Relaxed structures: HfPt3Pd4

In HfPt3Pd4, one Hf atom in 4 was replaced by Ti, Mn or Ta. All runs used one cell of 32 atoms, in which the atoms and the lattice relaxed.

HfPt3Pd4 (C2/m), relaxed in r2SCAN:
{"group": "C2/m", "cell": {"a": 16.196, "b": 4.02, "c": 3.938, "beta": 104.07}, "sites": [["Hf", "2a", 0, 0, 0], ["Pd", "4i", 0.125, 0, 0.6251], ["Pd", "4i", 0.2472, 0.5, 0.7472], ["Pt", "2d", 0, 0.5, 0.5], ["Pt", "4i", 0.1233, 0.5, 0.1234]]}

Ti substituting for Hf in HfPt3Pd4 (C2/m), 1 in 4, relaxed in r2SCAN:
{"group": "P-1", "cell": {"a": 8.003, "b": 8.326, "c": 8.818, "alpha": 95.81, "beta": 116.98, "gamma": 103.91}, "sites": [["Hf", "1d", 0.5, 0, 0], ["Hf", "2i", 0.251, 0, 0.5022], ["Pd", "2i", 0.031, 0.7526, 0.1861], ["Pd", "2i", 0.0603, 0.4947, 0.3725], ["Pd", "2i", 0.1895, 0.5068, 0.1261], ["Pd", "2i", 0.2168, 0.2478, 0.3098], ["Pd", "2i", 0.2821, 0.7502, 0.6891], ["Pd", "2i", 0.3108, 0.4952, 0.8744], ["Pd", "2i", 0.4397, 0.5054, 0.6263], ["Pd", "2i", 0.4689, 0.2493, 0.8138], ["Pt", "2i", 0.0924, 0.2467, 0.5616], ["Pt", "2i", 0.1228, 0, 0.7523], ["Pt", "2i", 0.1545, 0.7564, 0.9392], ["Pt", "2i", 0.3373, 0.2441, 0.061], ["Pt", "2i", 0.3706, 0.0002, 0.2477], ["Pt", "2i", 0.4078, 0.754, 0.4385], ["Ti", "1a", 0, 0, 0]]}

Mn substituting for Hf in HfPt3Pd4 (C2/m), 1 in 4, spin-polarized, relaxed in r2SCAN:
{"group": "P-1", "cell": {"a": 7.989, "b": 8.368, "c": 8.782, "alpha": 95.72, "beta": 117.04, "gamma": 103.81}, "sites": [["Hf", "1d", 0.5, 0, 0], ["Hf", "2i", 0.251, 0.9999, 0.5028], ["Mn", "1a", 0, 0, 0], ["Pd", "2i", 0.0304, 0.7515, 0.1864], ["Pd", "2i", 0.0607, 0.4945, 0.3728], ["Pd", "2i", 0.1891, 0.5061, 0.1265], ["Pd", "2i", 0.2174, 0.2483, 0.3108], ["Pd", "2i", 0.2812, 0.7494, 0.6881], ["Pd", "2i", 0.3103, 0.4956, 0.8741], ["Pd", "2i", 0.4398, 0.5057, 0.6258], ["Pd", "2i", 0.4687, 0.2509, 0.8132], ["Pt", "2i", 0.0927, 0.2473, 0.5617], ["Pt", "2i", 0.125, 0, 0.7517], ["Pt", "2i", 0.1571, 0.7546, 0.939], ["Pt", "2i", 0.3416, 0.2461, 0.0619], ["Pt", "2i", 0.3736, 0.0001, 0.2488], ["Pt", "2i", 0.4075, 0.7536, 0.4382]]}

Ta substituting for Hf in HfPt3Pd4 (C2/m), 1 in 4, relaxed in r2SCAN:
{"group": "P-1", "cell": {"a": 8.023, "b": 8.307, "c": 8.858, "alpha": 95.89, "beta": 116.92, "gamma": 103.98}, "sites": [["Hf", "1d", 0.5, 0, 0], ["Hf", "2i", 0.2506, 0, 0.5014], ["Pd", "2i", 0.031, 0.7521, 0.1863], ["Pd", "2i", 0.0601, 0.4948, 0.3729], ["Pd", "2i", 0.1902, 0.5074, 0.1265], ["Pd", "2i", 0.2172, 0.2484, 0.3102], ["Pd", "2i", 0.2822, 0.7508, 0.689], ["Pd", "2i", 0.311, 0.4952, 0.8741], ["Pd", "2i", 0.4393, 0.5053, 0.6262], ["Pd", "2i", 0.4686, 0.2486, 0.8133], ["Pt", "2i", 0.0924, 0.2464, 0.5615], ["Pt", "2i", 0.1226, 0, 0.7518], ["Pt", "2i", 0.1544, 0.7556, 0.9389], ["Pt", "2i", 0.3378, 0.2447, 0.061], ["Pt", "2i", 0.3707, 0.0002, 0.248], ["Pt", "2i", 0.4079, 0.754, 0.4387], ["Ta", "1a", 0, 0, 0]]}
